Relaxed structures from a DFT study of TiI4 adsorbed on hydroxylated α-Al2O3(0001), with 15.3 bridging OH per nm²

They can include metastable forms and reference structures, such as a clean host or a free molecule. Learned potentials proposed many of the starting structures, and made any amorphous part.

A slab (Al49H21I4O84Ti), relaxed in r2SCAN+rVV10 with the first 35 atoms held:
159
Lattice="12.5758 0 0 -6.2879 10.891 0 0 0 28" pbc="T T F"
Al 0.001 0 5
Al 8.085 1.556 5
Al 3.594 3.112 5
Al -0.897 4.668 5
Al 7.187 6.224 5
Al 2.696 7.78 5
Al -1.796 9.335 5
O 11.002 0.59 5.137
O 1.299 1.069 5.137
O 3.871 1.453 5.137
O 6.511 2.146 5.137
O 9.383 2.625 5.137
O -0.621 3.009 5.137
O 2.019 3.702 5.137
O 4.892 4.181 5.137
O 7.464 4.565 5.137
O -2.472 5.258 5.137
O 0.401 5.737 5.137
O 2.972 6.121 5.137
O 5.612 6.814 5.137
O -4.091 7.293 5.137
O -1.519 7.677 5.137
O 1.121 8.369 5.137
O 3.994 8.848 5.137
O 6.565 9.233 5.137
O -3.37 9.925 5.137
O -0.498 10.404 5.137
O 2.074 10.789 5.137
Al 5.391 1.038 6.002
Al 0.899 2.594 6.002
Al 8.984 4.149 6.002
Al 4.492 5.705 6.002
Al 0.001 7.261 6.002
Al -4.49 8.817 6.002
Al 3.594 10.373 6.002
Al 2.696 0.517 6.279
Al 10.778 2.075 6.281
Al 6.292 3.632 6.282
Al 1.797 5.19 6.28
Al -2.695 6.742 6.28
Al 5.389 8.298 6.282
Al 0.901 9.854 6.282
O 4.273 0.068 7.287
O 6.789 0.558 7.276
O 9.601 0.932 7.279
O -0.215 1.623 7.282
O 2.298 2.121 7.282
O 5.102 2.487 7.285
O 7.869 3.178 7.274
O 10.386 3.669 7.275
O 0.618 4.044 7.286
O 3.371 4.733 7.28
O 5.887 5.226 7.28
O 8.698 5.6 7.275
O -1.109 6.29 7.28
O 1.401 6.78 7.282
O 4.207 7.157 7.279
O 6.97 7.844 7.281
O -3.092 8.334 7.271
O -0.283 8.712 7.274
O 2.483 9.403 7.278
O 4.993 9.894 7.281
O -4.776 10.271 7.279
Al 3.595 3.121 8.142
Al -1.79 9.323 8.148
Al 6.285 10.888 8.149
Al 8.088 1.557 8.152
Al -0.906 4.668 8.152
Al 7.189 6.218 8.162
Al 2.697 7.786 8.154
Al 5.396 1.037 8.612
Al 0.893 2.603 8.601
Al 8.98 4.155 8.615
Al 4.501 5.718 8.615
Al 0.002 7.264 8.616
Al -4.506 8.794 8.602
Al 3.594 10.374 8.623
O 6.699 2.037 9.449
O -2.281 5.158 9.449
O 1.312 8.269 9.447
O -3.184 9.784 9.437
O 8.365 0.122 9.469
O 11.194 0.488 9.478
O 1.123 0.983 9.461
O 3.833 1.679 9.475
O 9.199 2.517 9.45
O -0.613 3.233 9.477
O 2.204 3.586 9.508
O 4.694 4.079 9.464
O 7.46 4.791 9.459
O 0.214 5.608 9.467
O 2.979 6.333 9.462
O 5.8 6.713 9.466
O 8.3 7.183 9.466
O -1.515 7.902 9.465
O 3.814 8.742 9.475
O 6.571 9.467 9.469
O -0.688 10.299 9.466
Al 2.695 0.447 10.273
Al 10.758 2.087 10.396
Al 6.313 3.634 10.408
Al 1.796 5.202 10.353
Al -2.692 6.747 10.4
Al 5.393 8.297 10.418
Al 0.905 9.854 10.403
Al -0.007 0.023 10.724
Al 8.062 1.575 10.722
Al 3.633 3.141 10.708
Al -0.922 4.705 10.729
Al 7.165 6.24 10.744
Al 2.669 7.795 10.731
Al -1.809 9.363 10.734
O 5.152 2.64 11.511
H 0.54 3.151 11.454
O 1.489 6.644 11.487
O -4.728 10.551 11.547
O 4.041 0.057 11.555
O 6.923 0.452 11.584
H 4.816 0.649 11.574
O 9.599 1.125 11.599
O -0.365 1.597 11.56
O 7.677 3.099 11.607
O -2.057 3.579 11.551
H 8.421 3.723 11.644
O 6.014 5.116 11.565
O 8.716 5.78 11.56
O -1.31 6.214 11.614
O 4.2 7.321 11.584
O 6.768 7.769 11.627
O -2.954 8.249 11.595
O -0.283 8.898 11.577
O 2.256 9.306 11.63
O 5.169 9.793 11.629
O 0.681 4.108 11.671
O 3.114 4.63 11.706
H -0.566 6.837 11.655
H 7.538 8.36 11.668
H 3.003 9.923 11.704
O 2.538 2.248 11.93
H 3.817 5.291 11.861
H 2.998 1.555 12.437
H 1.564 6.504 12.446
H 7.2 0.231 12.476
H 9.666 1.453 12.5
H -0.563 1.597 12.507
H 5.279 2.805 12.459
H -1.851 3.483 12.498
H 6.132 4.898 12.496
H 8.895 5.915 12.491
H 4.317 7.515 12.516
H -2.657 8.002 12.474
H -0.088 9.062 12.5
H 5.518 9.508 12.478
H -4.549 10.742 12.478
Ti 1.939 3.599 13.389
I -0.678 3.272 14.575
I 4.532 3.776 14.573
I 1.698 6.027 14.691
I 2.107 1.095 14.789
